Relaxed surfaces of VF2 (Pbcn)

Miller indices refer to the conventional cell with roughly a = 4.7 Å, b = 5.8 Å, c = 5.4 Å. A slab's termination, or an adsorbate's site, needn't be the most stable one. Unless it was free, the lattice is the bulk crystal's, which may come from another functional.

A (110) slab (24 F and 12 V atoms), relaxed in r2SCAN:
36
Lattice="5.2914 0 0 0 7.5073 0 0 0 24.5092" pbc="T T F"
F 2.311 3.114 7.336
F 0.335 6.867 7.336
F 3.083 0.391 8.115
V 3.935 2.275 8.143
F 4.854 4.145 8.115
V 4.002 6.029 8.143
F 0.432 1.669 9.008
F 2.214 5.422 9.008
V 1.34 3.548 9.067
V 1.306 7.302 9.067
F 3.099 2.784 9.928
F 4.838 6.538 9.928
F 2.221 0.145 10.92
F 0.425 3.899 10.92
F 4.858 1.248 11.822
V 3.981 3.124 11.769
F 3.079 5.001 11.822
V 3.956 6.877 11.768
V 1.335 0.63 12.741
F 2.213 2.506 12.688
V 1.311 4.384 12.741
F 0.434 6.26 12.687
F 4.866 3.609 13.589
F 3.071 7.362 13.589
F 0.453 0.969 14.581
F 2.193 4.723 14.582
V 3.985 0.206 15.443
V 3.952 3.959 15.443
F 3.077 2.085 15.502
F 4.859 5.839 15.501
V 1.289 1.478 16.366
F 0.437 3.362 16.394
V 1.356 5.232 16.366
F 2.209 7.116 16.394
F 4.956 0.639 17.174
F 2.981 4.394 17.173

A (111) slab (32 F and 16 V atoms), relaxed in r2SCAN:
48
Lattice="7.0756 0 0 3.1185 6.829 0 0 0 26.2461" pbc="T T F"
F 5.609 1.071 7.395
F 2.729 0.708 7.741
F 3.648 5.615 7.924
V 4.113 2.04 8.316
V 5.605 5.63 8.289
F 7.695 5.191 8.397
F 5.567 3.53 8.616
V 9.223 6.596 8.874
V 7.578 3.192 8.966
F 2.558 3.103 9.246
F 7.464 1.23 9.547
F 4.673 0.919 9.941
F 5.52 5.895 10.313
F 2.703 5.641 10.696
F 7.565 3.783 10.913
V 0.974 0.244 11.284
V 2.553 3.668 11.262
F 4.61 3.391 11.486
F 2.458 1.634 11.719
V 4.518 1.36 11.948
V 6.075 4.778 11.963
F 6.576 1.292 12.294
F 7.481 6.205 12.524
F 4.664 5.944 12.955
F 2.41 4.098 13.291
F 6.669 3.837 13.721
F 4.456 1.922 13.952
V 6.513 1.853 14.298
V 8.075 5.264 14.282
F 1.498 1.58 14.526
F 9.541 6.652 14.76
V 2.982 2.969 14.962
V 4.522 6.374 14.983
F 6.585 6.26 15.332
F 4.372 4.402 15.55
F 8.629 4.147 15.933
F 6.36 2.295 16.304
F 3.569 1.985 16.699
F 1.398 0.111 16.999
V 3.454 0.023 17.279
V 4.929 3.448 17.372
F 8.584 6.516 17.633
F 6.458 4.852 17.849
V 6.921 1.177 17.931
V 8.547 4.415 17.957
F 3.429 4.43 18.322
F 1.231 2.507 18.503
F 5.427 2.147 18.853

A (221) slab (56 F and 28 V atoms), relaxed in r2SCAN:
84
Lattice="7.5073 0 0 -2.9392 11.1991 0 0 0 27.7082" pbc="T T F"
F 0.242 2.451 7.377
F 5.008 2.032 8.37
F -1.193 4.753 8.41
F 1.025 10.561 8.456
V 3.132 1.159 8.705
V 6.882 1.171 8.662
V 0.596 3.92 8.728
F 2.545 3.165 8.804
V 4.469 4.065 8.777
F 3.634 5.853 8.874
F 1.252 0.327 8.965
F 4.844 8.656 9.088
F 2.008 8.146 10.028
F -0.127 2.542 10.083
F 0.946 5.407 10.133
F 3.335 10.969 10.056
V 3.928 7.297 10.276
V 0.147 7.308 10.375
V -2.296 10.111 10.427
V 1.468 10.138 10.397
F 3.631 0.882 10.655
F -1.688 6.482 10.732
F -0.411 9.264 10.654
F 4.715 3.644 10.761
F 2.062 3.143 11.844
F 3.31 5.916 11.779
F 4.403 8.727 11.766
F 0.967 0.378 11.905
V 0.182 2.288 12.115
V 3.932 2.29 12.125
V 1.453 5.116 12.146
V 5.188 5.119 12.167
F 0.695 7.058 12.32
F -0.437 4.265 12.391
F 5.816 1.481 12.476
F 1.787 9.884 12.457
F 4.409 3.739 13.534
F 3.319 0.931 13.573
F 5.541 6.567 13.595
F -0.871 9.345 13.575
V 1.003 8.498 13.795
V 4.748 8.49 13.787
V 1.449 0.107 13.921
V 5.195 0.098 13.913
F 0.658 2.03 14.114
F 2.879 7.665 14.136
F 4.13 10.451 14.133
F 1.788 4.859 14.174
F 0.382 7.118 15.233
F -0.873 4.333 15.317
F 1.472 9.912 15.251
F 5.503 1.54 15.386
V 1.01 3.479 15.541
V 4.744 3.482 15.561
V -1.491 6.309 15.594
V 2.266 6.306 15.584
F 5.231 8.22 15.804
F 2.887 2.682 15.929
F 4.136 5.454 15.863
F -1.145 11.069 15.942
F 1.482 4.953 16.949
F 0.379 2.115 16.976
F 2.566 7.714 17.055
F 3.67 10.532 17.052
V 6.051 1.288 17.331
V -1.952 9.685 17.282
V 1.791 9.658 17.311
V 2.27 1.301 17.433
F 5.25 3.188 17.573
F -1.184 6.054 17.627
F 4.19 0.451 17.679
F -0.076 8.829 17.654
F -1.587 11.142 18.62
F 4.945 8.271 18.744
F 2.562 2.744 18.836
V 1.725 4.531 18.932
F 3.649 5.429 18.904
V 5.598 4.675 18.978
V -0.685 7.426 19.046
V 3.066 7.437 19.004
F -0.121 3.841 19.298
F 1.188 6.565 19.338
F 2.235 9.235 19.252
F -1.555 6.146 20.328

A (001) slab (16 F and 8 V atoms), relaxed in r2SCAN:
24
Lattice="4.6974 0 0 0 5.8562 0 0 0 24.2747" pbc="T T F"
F 0.992 2.512 7.345
F 1.356 5.441 7.345
V 0.102 0.93 8.177
V 2.245 3.858 8.177
F 3.359 2.227 8.981
F 3.686 5.155 8.981
F 1.099 0.708 9.961
F 1.249 3.636 9.961
V 2.358 2.11 10.811
V 4.688 5.038 10.811
F 3.583 0.698 11.703
F 3.463 3.626 11.703
F 1.234 2.23 12.572
F 1.114 5.158 12.572
V 0.009 0.819 13.464
V 2.339 3.747 13.464
F 3.448 2.22 14.314
F 3.597 5.148 14.314
F 1.011 0.701 15.294
F 1.337 3.63 15.294
V 2.451 1.998 16.098
V 4.594 4.926 16.098
F 3.341 0.416 16.93
F 3.704 3.344 16.93
